Relaxed structures: Pm-3m YPt3(100) on I-42d CuPN2(101)

5 cells of YPt3(100) on 4 of CuPN2(101), with [02-1] along [10-1]; the film is strained by −2.6% and −3.0% in the plane and +2.9% along its normal. The learned potential PET-MAD placed the film on the substrate, for up to three pairs of terminations. DFT then relaxed up to 6 Å on each side of the interface, with the rest of the substrate held and the rest of the film rigid, and the same atoms of each slab alone.

The interface (40 Cu, 80 N, 40 P, 45 Pt and 15 Y atoms), relaxed in r2SCAN+rVV10:
220
Lattice="0 8.8651 0 -8.9001 0 0 0 0 44.8" pbc="T T F"
Cu -8.887 6.995 6.747
Cu -4.437 6.995 6.747
N -7.353 8.017 6.86
N -2.903 8.017 6.86
Cu -8.682 0.445 7.564
Cu -4.232 0.445 7.564
N -7.778 2.101 8.169
N -3.328 2.101 8.169
P -4.482 3.327 8.171
P -0.032 3.327 8.171
N -5.594 6.464 8.196
N -1.144 6.464 8.196
P -6.693 7.699 8.266
P -2.243 7.699 8.266
N -5.893 0.247 8.805
N -1.442 0.247 8.805
N -8.145 4.657 8.857
N -3.695 4.657 8.857
P -6.66 1.656 9.246
P -2.21 1.656 9.246
P -8.895 6.029 9.271
P -4.445 6.029 9.271
N -5.538 2.832 9.511
N -1.088 2.832 9.511
N -7.771 7.242 9.514
N -3.321 7.242 9.514
Cu -6.67 4.378 10.149
Cu -2.22 4.378 10.149
Cu -8.893 8.808 10.202
Cu -4.443 8.808 10.202
N -7.431 1.325 10.719
N -2.981 1.325 10.719
N -5.222 5.767 10.739
N -0.772 5.767 10.739
Cu -4.469 2.68 11.185
Cu -0.019 2.68 11.185
Cu -6.676 7.136 11.2
Cu -2.226 7.136 11.2
N -7.789 4.273 11.994
N -3.339 4.273 11.994
N -5.565 8.707 11.999
N -1.115 8.707 11.999
P -6.682 1.048 12.138
P -2.232 1.048 12.138
P -4.455 5.477 12.144
P -0.005 5.477 12.144
N -5.939 2.434 12.639
N -1.489 2.434 12.639
N -8.164 6.867 12.639
N -3.714 6.867 12.639
P -6.675 3.821 13.12
P -2.225 3.821 13.12
P -4.45 8.254 13.12
P 0 8.254 13.12
N -7.788 0.587 13.275
N -3.337 0.587 13.275
N -5.563 5.02 13.275
N -1.113 5.02 13.275
Cu -4.45 2.164 14.082
Cu 0 2.164 14.082
Cu -6.675 6.596 14.082
Cu -2.225 6.596 14.082
N -7.411 3.551 14.563
N -2.961 3.551 14.563
N -5.186 7.983 14.563
N -0.736 7.983 14.563
Cu -6.675 0.506 15.044
Cu -2.225 0.506 15.044
Cu -4.45 4.938 15.044
Cu 0 4.938 15.044
N -5.563 2.082 15.851
N -1.113 2.082 15.851
N -7.788 6.515 15.851
N -3.337 6.515 15.851
P -6.675 3.28 16.006
P -2.225 3.28 16.006
P -4.45 7.713 16.006
P 0 7.713 16.006
N -8.164 0.235 16.488
N -3.714 0.235 16.488
N -5.939 4.668 16.488
N -1.489 4.668 16.488
P -4.45 1.623 16.969
P 0 1.623 16.969
P -6.675 6.055 16.969
P -2.225 6.055 16.969
N -7.788 2.821 17.124
N -3.337 2.821 17.124
N -5.563 7.253 17.124
N -1.113 7.253 17.124
Cu -4.45 4.397 17.931
Cu 0 4.397 17.931
Cu -6.675 8.83 17.931
Cu -2.225 8.83 17.931
N -5.186 1.352 18.412
N -0.736 1.352 18.412
N -7.411 5.785 18.412
N -2.961 5.785 18.412
Cu -6.675 2.74 18.893
Cu -2.225 2.74 18.893
Cu -4.45 7.172 18.893
Cu 0 7.172 18.893
N -5.563 4.316 19.7
N -1.113 4.316 19.7
N -7.788 8.749 19.7
N -3.337 8.749 19.7
P -4.45 1.082 19.855
P 0 1.082 19.855
P -6.675 5.514 19.855
P -2.225 5.514 19.855
N -8.164 2.469 20.336
N -3.714 2.469 20.336
N -5.939 6.902 20.336
N -1.489 6.902 20.336
P -4.451 3.851 20.838
P -0.01 3.855 20.827
P -6.668 8.294 20.789
P -2.228 8.291 20.829
N -5.556 0.624 20.98
N -1.11 0.627 20.994
N -7.785 5.05 20.991
N -3.329 5.05 20.992
Cu -6.643 2.21 21.737
Cu -4.399 6.62 21.75
Cu 0 6.625 21.75
Cu -2.264 2.165 21.865
N -7.441 8.024 22.194
N -5.167 3.568 22.297
N -0.779 3.596 22.267
N -2.97 8.053 22.28
Cu -4.464 0.529 22.805
Cu -0.1 0.548 22.812
Cu -6.704 4.913 22.776
Cu -2.293 4.941 22.806
N -7.785 2.115 23.402
N -5.53 6.506 23.429
N -1.122 6.547 23.463
N -3.313 2.077 23.646
P -6.649 7.705 23.577
P -0.011 3.275 23.687
P -2.263 7.722 23.735
P -4.472 3.239 23.769
N -5.946 0.206 24.155
N -8.175 4.663 24.232
N -3.752 4.646 24.317
N -1.544 0.213 24.385
P -0.05 6.095 24.646
P -6.8 1.585 24.669
P -4.512 6.116 24.688
N -7.78 7.259 24.67
N -5.599 2.745 24.847
N -3.337 7.239 24.85
P -2.312 1.656 24.938
N -1.046 2.791 24.881
Cu -8.72 0.136 25.451
Cu -2.116 4.445 25.484
Cu -6.698 4.267 25.652
N -5.332 5.914 26.068
N -0.701 6.135 26.098
Cu -6.536 7.903 26.092
Y -2.169 7.771 27.036
Pt -2.876 1.689 27.215
Y -0.246 2.573 27.203
Y -5.636 1.13 27.397
Y -4.173 4.385 27.441
Y -7.67 6.087 27.61
Pt -1.425 5.099 27.811
Pt -4.904 7.165 27.797
Pt -8.321 8.822 27.892
Pt -6.736 3.52 28.078
Pt -1.356 0.834 29.567
Pt -2.244 3.42 29.631
Pt -3.935 8.855 29.561
Pt -4.813 2.584 29.725
Pt -3.118 6.18 29.694
Pt -0.496 7.063 29.743
Pt -7.571 1.705 29.846
Pt -8.55 4.378 29.841
Pt -5.742 5.303 29.836
Pt -6.609 7.961 29.817
Y -5.74 0.834 31.85
Pt -3.097 1.714 31.813
Y -0.476 2.592 31.848
Y -3.973 4.373 31.84
Y -2.227 7.951 31.814
Pt -6.673 3.495 31.867
Pt -1.347 5.283 31.863
Y -7.57 6.168 31.86
Pt -4.876 7.036 31.878
Pt -8.445 8.817 31.864
Pt -1.329 0.84 33.951
Pt -7.559 1.725 33.95
Pt -4.889 2.612 33.951
Pt -2.219 3.498 33.95
Pt -8.449 4.386 33.951
Pt -5.779 5.271 33.95
Pt -3.109 6.158 33.951
Pt -0.439 7.044 33.95
Pt -6.669 7.931 33.951
Pt -3.999 8.817 33.95
Pt -3.109 1.727 36.035
Pt -6.669 3.5 36.035
Pt -1.329 5.273 36.035
Pt -4.889 7.046 36.035
Pt -8.449 8.819 36.035
Y -5.779 0.84 36.06
Y -0.439 2.612 36.06
Y -3.999 4.386 36.06
Y -7.559 6.158 36.06
Y -2.219 7.932 36.06
Pt -1.331 0.84 38.085
Pt -7.56 1.725 38.083
Pt -4.891 2.613 38.085
Pt -2.22 3.498 38.083
Pt -8.451 4.386 38.085
Pt -5.78 5.271 38.083
Pt -3.111 6.159 38.085
Pt -0.44 7.044 38.083
Pt -6.671 7.932 38.085
Pt -4 8.817 38.083

The strained slab of Pm-3m YPt3(100) alone (45 Pt and 15 Y atoms), relaxed in r2SCAN+rVV10:
60
Lattice="0 8.8651 0 -8.9001 0 0 0 0 24" pbc="T T F"
Y -5.773 0.856 6.702
Y -0.433 2.629 6.702
Y -3.993 4.402 6.702
Y -7.553 6.175 6.702
Y -2.213 7.948 6.702
Pt -3.103 1.742 7.017
Pt -6.663 3.515 7.017
Pt -1.323 5.288 7.017
Pt -4.883 7.061 7.017
Pt -8.443 8.834 7.017
Pt -1.323 0.855 8.982
Pt -7.553 1.742 8.984
Pt -4.883 2.628 8.982
Pt -2.213 3.515 8.984
Pt -8.443 4.402 8.982
Pt -5.773 5.288 8.984
Pt -3.103 6.175 8.982
Pt -0.433 7.061 8.984
Pt -6.663 7.948 8.982
Pt -3.993 8.834 8.984
Y -5.773 0.855 11.097
Pt -3.103 1.742 11.095
Y -0.433 2.628 11.097
Pt -6.663 3.515 11.095
Y -3.993 4.401 11.097
Pt -1.323 5.288 11.095
Y -7.553 6.174 11.097
Pt -4.883 7.061 11.095
Y -2.213 7.947 11.097
Pt -8.443 8.834 11.095
Pt -1.323 0.856 13.199
Pt -7.553 1.741 13.198
Pt -4.883 2.629 13.199
Pt -2.213 3.514 13.198
Pt -8.443 4.402 13.199
Pt -5.773 5.287 13.198
Pt -3.103 6.175 13.199
Pt -0.433 7.06 13.198
Pt -6.663 7.948 13.199
Pt -3.993 8.833 13.198
Y -5.774 0.856 15.307
Pt -3.103 1.743 15.282
Y -0.433 2.629 15.307
Pt -6.663 3.516 15.282
Y -3.994 4.402 15.307
Pt -1.323 5.289 15.282
Y -7.553 6.175 15.307
Pt -4.883 7.062 15.282
Y -2.213 7.948 15.307
Pt -8.443 8.835 15.282
Pt -1.325 0.856 17.332
Pt -7.554 1.741 17.33
Pt -4.885 2.629 17.332
Pt -2.214 3.514 17.33
Pt -8.445 4.402 17.332
Pt -5.774 5.287 17.33
Pt -3.105 6.175 17.332
Pt -0.434 7.06 17.33
Pt -6.665 7.948 17.332
Pt -3.994 8.833 17.33

The interface (40 Cu, 80 N, 40 P, 45 Pt and 15 Y atoms), relaxed in r2SCAN+rVV10:
220
Lattice="0 8.8651 0 -8.9001 0 0 0 0 44.8" pbc="T T F"
Cu -8.887 6.995 6.547
Cu -4.437 6.995 6.547
N -7.353 8.017 6.659
N -2.903 8.017 6.659
Cu -8.682 0.445 7.364
Cu -4.232 0.445 7.364
N -7.778 2.101 7.968
N -3.328 2.101 7.968
P -4.482 3.327 7.971
P -0.032 3.327 7.971
N -5.594 6.464 7.996
N -1.144 6.464 7.996
P -6.693 7.699 8.066
P -2.243 7.699 8.066
N -5.893 0.247 8.604
N -1.442 0.247 8.604
N -8.145 4.657 8.657
N -3.695 4.657 8.657
P -6.66 1.656 9.046
P -2.21 1.656 9.046
P -8.895 6.029 9.07
P -4.445 6.029 9.07
N -5.538 2.832 9.311
N -1.088 2.832 9.311
N -7.771 7.242 9.314
N -3.321 7.242 9.314
Cu -6.67 4.378 9.949
Cu -2.22 4.378 9.949
Cu -8.893 8.808 10.001
Cu -4.443 8.808 10.001
N -7.431 1.325 10.519
N -2.981 1.325 10.519
N -5.222 5.767 10.539
N -0.772 5.767 10.539
Cu -4.469 2.68 10.985
Cu -0.019 2.68 10.985
Cu -6.676 7.136 10.999
Cu -2.226 7.136 10.999
N -7.789 4.273 11.794
N -3.339 4.273 11.794
N -5.565 8.707 11.798
N -1.115 8.707 11.798
P -6.682 1.048 11.938
P -2.232 1.048 11.938
P -4.455 5.477 11.944
P -0.005 5.477 11.944
N -5.939 2.434 12.438
N -1.489 2.434 12.438
N -8.164 6.867 12.438
N -3.714 6.867 12.438
P -6.675 3.821 12.92
P -2.225 3.821 12.92
P -4.45 8.254 12.92
P 0 8.254 12.92
N -7.788 0.587 13.075
N -3.337 0.587 13.075
N -5.563 5.02 13.075
N -1.113 5.02 13.075
Cu -4.45 2.164 13.882
Cu 0 2.164 13.882
Cu -6.675 6.596 13.882
Cu -2.225 6.596 13.882
N -7.411 3.551 14.363
N -2.961 3.551 14.363
N -5.186 7.983 14.363
N -0.736 7.983 14.363
Cu -6.675 0.506 14.844
Cu -2.225 0.506 14.844
Cu -4.45 4.938 14.844
Cu 0 4.938 14.844
N -5.563 2.082 15.651
N -1.113 2.082 15.651
N -7.788 6.515 15.651
N -3.337 6.515 15.651
P -6.675 3.28 15.806
P -2.225 3.28 15.806
P -4.45 7.713 15.806
P 0 7.713 15.806
N -8.164 0.235 16.287
N -3.714 0.235 16.287
N -5.939 4.668 16.287
N -1.489 4.668 16.287
P -4.45 1.623 16.768
P 0 1.623 16.768
P -6.675 6.055 16.768
P -2.225 6.055 16.768
N -7.788 2.821 16.924
N -3.337 2.821 16.924
N -5.563 7.253 16.924
N -1.113 7.253 16.924
Cu -4.45 4.397 17.731
Cu 0 4.397 17.731
Cu -6.675 8.83 17.731
Cu -2.225 8.83 17.731
N -5.186 1.352 18.212
N -0.736 1.352 18.212
N -7.411 5.785 18.212
N -2.961 5.785 18.212
Cu -6.675 2.74 18.693
Cu -2.225 2.74 18.693
Cu -4.45 7.172 18.693
Cu 0 7.172 18.693
N -5.563 4.316 19.5
N -1.113 4.316 19.5
N -7.788 8.749 19.5
N -3.337 8.749 19.5
P -4.45 1.082 19.655
P 0 1.082 19.655
P -6.675 5.514 19.655
P -2.225 5.514 19.655
N -8.164 2.469 20.136
N -3.714 2.469 20.136
N -5.939 6.902 20.136
N -1.489 6.902 20.136
P -4.45 3.856 20.625
P -0.008 3.851 20.635
P -6.679 8.293 20.64
P -2.229 8.295 20.613
N -5.561 0.63 20.79
N -1.111 0.626 20.789
N -7.782 5.048 20.783
N -3.341 5.065 20.778
Cu -8.864 6.644 21.51
Cu -6.702 2.21 21.637
Cu -4.485 6.621 21.607
Cu -2.266 2.188 21.662
N -3.019 8.043 22.017
N -5.169 3.57 22.067
N -0.758 3.557 22.06
N -7.427 8.024 22.069
Cu -4.501 0.57 22.636
Cu -0.041 0.553 22.609
Cu -6.684 4.942 22.608
Cu -2.26 4.948 22.559
N -1.114 6.564 23.147
N -5.578 6.539 23.324
N -7.806 2.083 23.372
N -3.318 2.053 23.433
P -2.271 7.729 23.445
P -4.416 3.285 23.529
P -0.014 3.3 23.541
P -6.697 7.756 23.552
N -1.492 0.202 24.011
N -5.974 0.26 24.034
N -8.198 4.7 23.965
N -3.711 4.698 24.015
P -0.035 6.119 24.349
P -4.479 6.125 24.5
P -2.179 1.606 24.649
P -6.673 1.654 24.555
N -5.558 2.857 24.562
N -1.119 2.854 24.63
N -7.808 7.246 24.608
N -3.358 7.294 24.56
Cu -2.143 4.493 25.269
N -1.026 6.046 25.635
N -5.276 5.847 25.903
Cu -1.7 7.87 25.893
Cu -6.208 4.056 25.955
Cu -7.022 6.497 26.508
Pt -7.176 1.823 26.74
Pt -2.413 1.139 26.891
Pt -8.814 0.024 27.425
Pt -8.216 4.056 27.41
Pt -4.704 2.284 27.517
Pt -4.274 4.999 27.481
Pt -1.934 3.764 27.624
Pt -0.642 6.258 27.617
Pt -5.94 8.492 27.63
Pt -3.402 7.568 27.69
Y -0.647 2.128 29.393
Y -6.124 4.013 29.397
Pt -6.888 1.325 29.593
Y -7.769 7.484 29.599
Pt -1.557 8.384 29.632
Y -4.187 0.492 29.661
Y -2.515 5.761 29.712
Pt -5.143 6.664 29.659
Pt -3.398 3.153 29.762
Pt -8.776 4.901 29.849
Pt -8.697 0.436 31.69
Pt -2.434 1.323 31.73
Pt -5.164 2.233 31.724
Pt -7.813 3.055 31.66
Pt -6.91 5.73 31.746
Pt -6.026 8.417 31.746
Pt -1.592 3.934 31.779
Pt -4.306 4.878 31.758
Pt -0.688 6.657 31.793
Pt -3.357 7.548 31.788
Pt -6.921 1.311 33.834
Pt -3.361 3.084 33.834
Pt -8.701 4.857 33.834
Pt -5.141 6.63 33.834
Pt -1.581 8.403 33.834
Y -4.25 0.423 33.865
Y -0.69 2.196 33.865
Y -6.03 3.969 33.865
Y -2.47 5.742 33.865
Y -7.81 7.515 33.865
Pt -8.7 0.425 35.979
Pt -2.472 1.311 35.977
Pt -5.14 2.198 35.979
Pt -7.812 3.084 35.977
Pt -1.58 3.971 35.979
Pt -4.252 4.857 35.977
Pt -6.92 5.744 35.979
Pt -0.692 6.63 35.977
Pt -3.36 7.517 35.979
Pt -6.032 8.403 35.977
Pt -6.922 1.312 37.937
Pt -3.362 3.085 37.937
Pt -8.702 4.858 37.937
Pt -5.142 6.631 37.937
Pt -1.582 8.404 37.937
Y -4.253 0.424 38.297
Y -0.693 2.197 38.297
Y -6.033 3.97 38.297
Y -2.473 5.743 38.297
Y -7.813 7.516 38.297

The strained slab of Pm-3m YPt3(100) alone (45 Pt and 15 Y atoms), relaxed in r2SCAN+rVV10:
60
Lattice="0 8.8651 0 -8.9001 0 0 0 0 24" pbc="T T F"
Pt -2.252 3.318 6.525
Pt -1.297 7.091 6.526
Pt -6.114 0.191 6.554
Pt -2.448 0.703 6.555
Pt -4.641 2.334 6.608
Pt -7.325 2.623 6.55
Pt -0.119 4.692 6.599
Pt -4.054 7.499 6.598
Pt -8.729 0.396 6.741
Pt -4.318 4.965 6.843
Y -7.729 7.363 8.492
Y -0.694 2.275 8.663
Y -6.099 3.921 8.726
Y -2.395 5.737 8.694
Y -4.238 0.416 8.789
Pt -6.974 1.234 8.898
Pt -3.401 3.109 8.947
Pt -5.117 6.564 8.894
Pt -1.495 8.419 8.884
Pt -8.66 4.862 9.097
Pt -8.685 0.391 10.928
Pt -2.443 1.296 10.929
Pt -5.141 2.175 10.947
Pt -3.324 7.506 10.936
Pt -6.034 8.364 10.9
Pt -7.806 3.028 10.969
Pt -1.604 3.952 10.968
Pt -4.243 4.854 10.959
Pt -6.888 5.74 10.957
Pt -0.67 6.651 10.955
Pt -6.909 1.294 13.033
Pt -3.349 3.067 13.033
Pt -8.689 4.84 13.033
Pt -5.129 6.613 13.033
Pt -1.569 8.386 13.033
Y -4.238 0.406 13.064
Y -0.678 2.179 13.064
Y -6.018 3.952 13.064
Y -2.458 5.725 13.064
Y -7.798 7.498 13.064
Pt -8.688 0.408 15.178
Pt -2.46 1.294 15.177
Pt -5.128 2.181 15.178
Pt -7.8 3.067 15.177
Pt -1.568 3.954 15.178
Pt -4.24 4.84 15.177
Pt -6.908 5.727 15.178
Pt -0.68 6.613 15.177
Pt -3.348 7.5 15.178
Pt -6.02 8.386 15.177
Pt -6.91 1.295 17.136
Pt -3.35 3.068 17.136
Pt -8.69 4.841 17.136
Pt -5.13 6.614 17.136
Pt -1.57 8.387 17.136
Y -4.241 0.407 17.496
Y -0.681 2.18 17.496
Y -6.021 3.953 17.496
Y -2.461 5.726 17.496
Y -7.801 7.499 17.496
